Relaxed crystal structures

Ca2H3Br (R-3m), relaxed in r2SCAN+rVV10:
{"group": "R-3m", "cell": {"a": 3.828, "c": 22.03}, "sites": [["Ca", "6c", 0, 0, 0.2257], ["H", "6c", 0, 0, 0.1274], ["H", "3b", 0, 0, 0.5], ["Br", "3a", 0, 0, 0]]}

CaH2 (P63/mmc), relaxed in r2SCAN+rVV10:
{"group": "P6_3/mmc", "cell": {"a": 3.791, "c": 5.289}, "sites": [["Ca", "2c", "1/3", "2/3", 0.25], ["H", "2a", 0, 0, 0], ["H", "2d", "1/3", "2/3", 0.75]]}

CaH2 (Fm-3m), relaxed in r2SCAN+rVV10:
{"group": "Fm-3m", "cell": {"a": 5.398}, "sites": [["Ca", "4a", 0, 0, 0], ["H", "8c", 0.25, 0.25, 0.25]]}
